Relaxed crystal structures

GeC3Cl (P-3m1), relaxed in r2SCAN:
{"group": "P-3m1", "cell": {"a": 4.241, "c": 11.814}, "sites": [["C", "6h", 0.3333, 0, 0.5], ["Ge", "2d", "1/3", "2/3", 0.0263], ["Cl", "2d", "1/3", "2/3", 0.2106]]}

GeC3F (P-3m1), relaxed in r2SCAN:
{"group": "P-3m1", "cell": {"a": 4.247, "c": 9.978}, "sites": [["C", "6h", 0.3333, 0, 0.5], ["Ge", "2d", "1/3", "2/3", 0.0262], ["F", "2d", "1/3", "2/3", 0.2031]]}

GeC3Cl (R32), relaxed in r2SCAN:
{"group": "R32", "cell": {"a": 4.241, "c": 35.278}, "sites": [["C", "3a", 0, 0, 0], ["C", "6c", 0, 0, 0.3333], ["C", "9d", 0.3334, 0, 0], ["Ge", "6c", 0, 0, 0.158], ["Cl", "6c", 0, 0, 0.0962]]}

NbMo4Ge10 (I4/mmm), relaxed in r2SCAN:
{"group": "I4/mmm", "cell": {"a": 3.331, "c": 41.32}, "sites": [["Nb", "2a", 0, 0, 0], ["Mo", "4e", 0, 0, 0.3984], ["Mo", "4e", 0, 0, 0.2005], ["Ge", "4e", 0, 0, 0.4663], ["Ge", "4e", 0, 0, 0.069], ["Ge", "4e", 0, 0, 0.1334], ["Ge", "4e", 0, 0, 0.3316], ["Ge", "4e", 0, 0, 0.2675]]}

Li4Cu3Ge2C6 (P-3m1), relaxed in r2SCAN:
{"group": "P-3m1", "cell": {"a": 4.232, "c": 12.654}, "sites": [["C", "6h", 0.3335, 0, 0.5], ["Cu", "1a", 0, 0, 0], ["Ge", "2c", 0, 0, 0.1848], ["Cu", "2d", "1/3", "2/3", 0.8375], ["Li", "2d", "1/3", "2/3", 0.071], ["Li", "2d", "1/3", "2/3", 0.2843]]}

Li4CuZn2Ge2C6 (P-3m1), relaxed in r2SCAN:
{"group": "P-3m1", "cell": {"a": 4.263, "c": 12.391}, "sites": [["C", "6h", 0.3335, 0, 0.5], ["Cu", "1a", 0, 0, 0], ["Ge", "2c", 0, 0, 0.1926], ["Zn", "2d", "1/3", "2/3", 0.8378], ["Li", "2d", "1/3", "2/3", 0.0758], ["Li", "2d", "1/3", "2/3", 0.3044]]}

Li4Cu3Ge2C6 (P321), relaxed in r2SCAN:
{"group": "P321", "cell": {"a": 4.232, "c": 12.482}, "sites": [["C", "1b", 0, 0, 0.5], ["C", "2d", "1/3", "2/3", 0.4989], ["C", "3f", 0.3328, 0, 0.5], ["Cu", "1a", 0, 0, 0], ["Ge", "2c", 0, 0, 0.1873], ["Cu", "2d", "1/3", "2/3", 0.8348], ["Li", "2d", "1/3", "2/3", 0.0717], ["Li", "2d", "1/3", "2/3", 0.2885]]}

K2Li2Cu3Ge2C6 (P-3m1), relaxed in PBEsol:
{"group": "P-3m1", "cell": {"a": 4.267, "c": 14.653}, "sites": [["C", "6h", 0.3333, 0, 0.5], ["Cu", "1a", 0, 0, 0], ["Ge", "2c", 0, 0, 0.1577], ["Cu", "2d", "1/3", "2/3", 0.8717], ["Li", "2d", "1/3", "2/3", 0.0625], ["K", "2d", "1/3", "2/3", 0.3085]]}

Li4Cu3Ge2C6 (P3), relaxed in r2SCAN:
{"group": "P3", "cell": {"a": 4.225, "c": 12.508}, "sites": [["C", "1a", 0, 0, 0.0025], ["C", "1b", "1/3", "2/3", 0], ["C", "1c", "2/3", "1/3", 0.0004], ["C", "3d", 0.3331, -0.0005, 0.0008], ["Li", "1a", 0, 0, 0.2114], ["Ge", "1b", "1/3", "2/3", 0.3175], ["Cu", "1c", "2/3", "1/3", 0.3217], ["Li", "1a", 0, 0, 0.4295], ["Cu", "1b", "1/3", "2/3", 0.5131], ["Ge", "1c", "2/3", "1/3", 0.5973], ["Cu", "1a", 0, 0, 0.637], ["Li", "1b", "1/3", "2/3", 0.704], ["Li", "1c", "2/3", "1/3", 0.8152]]}

Na2Li2Cu3Ge2C6 (P-3m1), relaxed in PBEsol:
{"group": "P-3m1", "cell": {"a": 4.253, "c": 13.393}, "sites": [["C", "6h", 0.3334, 0, 0.5], ["Cu", "1a", 0, 0, 0], ["Ge", "2c", 0, 0, 0.1726], ["Cu", "2d", "1/3", "2/3", 0.8553], ["Li", "2d", "1/3", "2/3", 0.0675], ["Na", "2d", "1/3", "2/3", 0.3019]]}

Mg2Cu3Al8Ge2 (I4/mmm), relaxed in r2SCAN:
{"group": "I4/mmm", "cell": {"a": 4.057, "c": 30.567}, "sites": [["Cu", "2a", 0, 0, 0], ["Cu", "4e", 0, 0, 0.4051], ["Al", "8g", 0, 0.5, 0.0467], ["Al", "8g", 0, 0.5, 0.1387], ["Ge", "4e", 0, 0, 0.196], ["Mg", "4e", 0, 0, 0.285]]}

NbW4Ge2Si8 (I4/mmm), relaxed in PBEsol:
{"group": "I4/mmm", "cell": {"a": 3.227, "c": 39.862}, "sites": [["Nb", "2a", 0, 0, 0], ["W", "4e", 0, 0, 0.3965], ["W", "4e", 0, 0, 0.2011], ["Ge", "4e", 0, 0, 0.4644], ["Si", "4e", 0, 0, 0.0705], ["Si", "4e", 0, 0, 0.1355], ["Si", "4e", 0, 0, 0.3314], ["Si", "4e", 0, 0, 0.2666]]}

La2ZnGeC6 (P-6m2), relaxed in r2SCAN:
{"group": "P-6m2", "cell": {"a": 4.306, "c": 9.202}, "sites": [["La", "2g", 0, 0, 0.233], ["Zn", "1c", "1/3", "2/3", 0], ["Ge", "1e", "2/3", "1/3", 0], ["C", "6m", 0.3333, 0, 0.5]]}

La2ZnGeC6 (P-6m2), relaxed in PBEsol:
{"group": "P-6m2", "cell": {"a": 4.301, "c": 18.072}, "sites": [["La", "2g", 0, 0, 0.1331], ["La", "2g", 0, 0, 0.3667], ["Zn", "2h", "1/3", "2/3", 0.2531], ["Ge", "2i", "2/3", "1/3", 0.2476], ["C", "6l", 0.3333, 0, 0], ["C", "6m", 0.3332, 0, 0.5]]}
